Relaxed point defects in GeMn4Mg35O40 (Cm)

Each is one defect in a periodic cell, named by the atoms that it adds and removes. Nearby atoms may have rearranged, and its site needn't be the most stable one. Unless it was free, the lattice is the bulk crystal's, which may come from another functional.

One Mn vacancy (Ge3Mg105Mn11O120, net moment 5 μB), relaxed in r2SCAN+U:
239
Lattice="-7.7756 7.4858 0.0015 -7.7756 -7.4858 0.0015 -6.9152 0 19.7428" pbc="T T T"
Mn -13.037 -1.507 0.047
Mn -2.524 1.478 0.009
Ge -5.185 -0.029 0.337
O -9.577 -1.342 1.193
O -11.897 0 1.182
O -9.579 1.338 1.192
O -6.842 -6.053 1.408
O -9.596 -4.512 1.431
O -12.096 -3.016 1.363
O -6.89 -2.917 1.442
O -12.088 3.017 1.365
O -6.946 2.973 1.38
O -9.51 4.504 1.373
O -4.359 -1.453 1.471
O -6.879 0.014 1.468
O -1.869 0.013 1.493
O -4.387 1.465 1.472
O -6.839 5.9 1.487
Mg -8.654 -5.977 2.524
Mg -6.077 -4.481 2.507
Mg -8.607 -3.089 2.532
Mg -11.234 -1.529 2.548
Mg -11.248 1.507 2.546
Mg -11.242 -4.495 2.59
Mg -13.881 -0.032 2.603
Mg -8.636 -0.013 2.565
Mg -8.624 3.049 2.58
Mg -11.243 4.503 2.571
Mg -6.034 4.461 2.587
Mg -8.643 6.014 2.555
Mg -6.078 -1.526 2.655
Mg -3.461 0.006 2.689
Mg -6.083 1.523 2.651
O -10.369 -0.003 3.743
O -10.361 2.977 3.748
O -7.777 -4.51 3.785
O -10.361 -2.979 3.769
O -5.188 -3.009 3.816
O -12.936 -1.487 3.783
O -7.813 -1.505 3.788
O -15.565 -0.006 3.807
O -12.949 1.471 3.756
O -7.813 1.506 3.779
O -5.2 3.001 3.819
O -7.785 4.486 3.815
O -10.379 5.972 3.832
O -10.391 -5.982 3.851
O -5.208 -0.001 3.854
Mg -9.509 -4.501 5.009
Mg -12.096 -2.988 5.016
Mg -6.923 -3.016 5.014
Mg -14.698 -1.501 5.015
Mg -9.509 -1.508 4.994
Mg -4.328 -1.51 5.04
Mg -17.28 0.001 5.027
Mg -12.094 -0.004 4.994
Mg -6.928 -0.006 5.032
Mg -14.695 1.491 4.997
Mg -9.514 1.495 4.996
Mg -4.329 1.5 5.046
Mg -12.107 2.985 4.993
Mg -6.928 3.006 5.035
Mg -9.511 4.496 5.015
O -8.642 -5.992 6.235
O -11.239 -4.484 6.237
O -13.828 -2.988 6.231
O -8.646 -3.004 6.222
O -11.23 -1.497 6.217
O -6.063 -1.508 6.236
O -13.824 -0.003 6.219
O -8.649 -0.002 6.217
O -11.234 1.493 6.207
O -6.065 1.501 6.237
O -13.828 2.98 6.221
O -8.651 2.992 6.227
O -11.237 4.478 6.231
O -8.644 5.987 6.239
O -3.465 -0.005 6.25
Mg -7.781 -4.501 7.444
Mg -10.37 -2.997 7.443
Mg -12.963 -1.495 7.442
Mg -7.783 -1.505 7.444
Mg -15.554 -0.001 7.447
Mg -10.371 -0.003 7.436
Mg -12.964 1.491 7.436
Mg -7.785 1.497 7.448
Mg -10.374 2.991 7.441
Mg -12.966 4.481 7.447
Mg -10.371 -5.991 7.453
Mg -12.966 -4.487 7.454
Mg -5.192 -0.004 7.455
Mg -7.783 4.496 7.451
Mg -10.372 5.986 7.453
O -12.101 -5.988 8.665
O -9.507 -4.494 8.662
O -12.099 -2.992 8.659
O -6.916 -3.002 8.658
O -14.69 -1.496 8.662
O -9.506 -1.5 8.654
O -17.282 -0.001 8.669
O -12.097 -0.001 8.651
O -6.918 -0.002 8.66
O -14.689 1.493 8.66
O -9.508 1.495 8.654
O -12.099 2.988 8.656
O -6.918 2.997 8.66
O -9.509 4.49 8.663
O -12.101 5.983 8.664
Mg -11.234 -4.491 9.878
Mg -13.827 -2.991 9.879
Mg -8.642 -2.998 9.875
Mg -16.418 -1.497 9.883
Mg -11.233 -1.496 9.873
Mg -6.051 -1.501 9.877
Mg -13.825 -0.001 9.877
Mg -8.642 -0.001 9.874
Mg -16.417 1.494 9.881
Mg -11.234 1.494 9.873
Mg -6.051 1.499 9.878
Mg -13.825 2.988 9.877
Mg -8.644 2.995 9.878
Mg -11.235 4.488 9.878
Mg -11.234 7.484 9.881
O -10.369 -5.991 11.095
O -12.961 -4.488 11.091
O -15.555 -2.991 11.094
O -10.368 -2.994 11.087
O -12.962 -1.495 11.088
O -7.775 -1.5 11.088
O -15.553 -0.001 11.098
O -10.368 0.001 11.084
O -5.184 -0.001 11.092
O -12.96 1.494 11.089
O -7.777 1.499 11.089
O -15.553 2.989 11.093
O -10.37 2.993 11.091
O -12.961 4.486 11.091
O -10.37 5.988 11.095
Mg -12.095 -5.987 12.308
Mg -14.689 -4.486 12.308
Mg -9.505 -4.492 12.306
Mg -12.097 -2.987 12.304
Mg -14.688 -1.495 12.314
Mg -9.504 -1.494 12.302
Mg -17.28 -0.002 12.315
Mg -12.095 0 12.31
Mg -6.91 0.001 12.306
Mg -14.685 1.493 12.312
Mg -9.504 1.497 12.308
Mg -12.094 2.989 12.31
Mg -14.686 4.486 12.306
Mg -9.506 4.492 12.312
Mg -12.095 5.986 12.309
O -13.815 -5.983 13.52
O -11.226 -4.491 13.517
O -13.827 -2.987 13.519
O -8.639 -3.004 13.515
O -16.422 -1.493 13.534
O -11.233 -1.49 13.508
O -19.004 -0.002 13.535
O -13.822 0.003 13.528
O -8.634 0.001 13.511
O -16.419 1.494 13.535
O -11.231 1.496 13.521
O -13.824 2.985 13.522
O -8.639 3.003 13.522
O -11.232 4.493 13.525
O -13.813 5.985 13.521
Mg -12.953 -4.477 14.723
Mg -15.555 -2.986 14.748
Mg -10.372 -2.976 14.722
Mg -7.77 -1.504 14.723
Mg -10.364 0.002 14.742
Mg -5.178 0.004 14.739
Mg -18.14 1.497 14.745
Mg -7.773 1.503 14.734
Mg -15.549 2.986 14.735
Mg -12.954 4.484 14.733
Mg -18.145 -1.5 14.751
Mg -12.96 -1.496 14.752
Mg -15.548 0 14.752
Mg -12.953 1.496 14.752
Mg -10.363 2.988 14.75
O -14.68 -4.486 15.937
O -12.087 -2.985 15.916
O -9.505 -1.512 15.911
O -6.886 -0.002 15.923
O -9.49 1.511 15.938
O -12.092 3.001 15.945
O -14.677 4.475 15.925
O -12.058 -5.985 15.958
O -17.306 -2.978 15.979
O -14.708 -1.47 15.957
O -17.281 0.005 16.004
O -12.087 0.004 15.963
O -14.71 1.478 15.975
O -17.288 2.977 15.987
O -12.072 5.99 15.994
Mg -11.244 -4.415 17.123
Mg -8.606 -0.024 17.114
Mg -13.791 -5.93 17.157
Mg -16.384 -4.495 17.215
Mg -13.861 -3.055 17.194
Mg -16.412 -1.504 17.173
Mg -11.235 -1.476 17.214
Mg -19.006 0.014 17.187
Mg -13.762 -0.009 17.188
Mg -16.398 1.508 17.196
Mg -11.222 1.474 17.214
Mg -13.844 3.027 17.159
Mg -11.247 4.447 17.168
Mg -16.429 4.48 17.152
Mg -13.832 5.994 17.162
O -15.568 5.893 18.246
O -15.504 -6.028 18.297
O -12.838 -4.509 18.294
O -15.622 -2.949 18.297
O -13.046 -1.592 18.273
O -20.725 0.046 18.342
O -10.225 0.013 18.292
O -13.033 1.598 18.277
O -10.377 -2.982 18.387
O -15.566 2.997 18.383
O -10.375 2.988 18.391
O -12.929 4.53 18.376
O -18.067 -1.333 18.571
O -15.715 -0.006 18.579
O -18.03 1.332 18.57
Ge -14.657 -7.193 19.626
Mn -17.164 -3.119 19.741
Mn -12.214 -3.007 19.701
Mn -14.648 -1.735 19.689
Mn -9.422 -1.387 19.688
Ge -17.269 -0.011 19.742
Mn -14.606 1.53 19.709
Mn -19.947 1.612 19.734
Mn -12.11 2.966 19.727
Mn -17.281 3.082 19.732
Mn -14.69 4.621 19.737
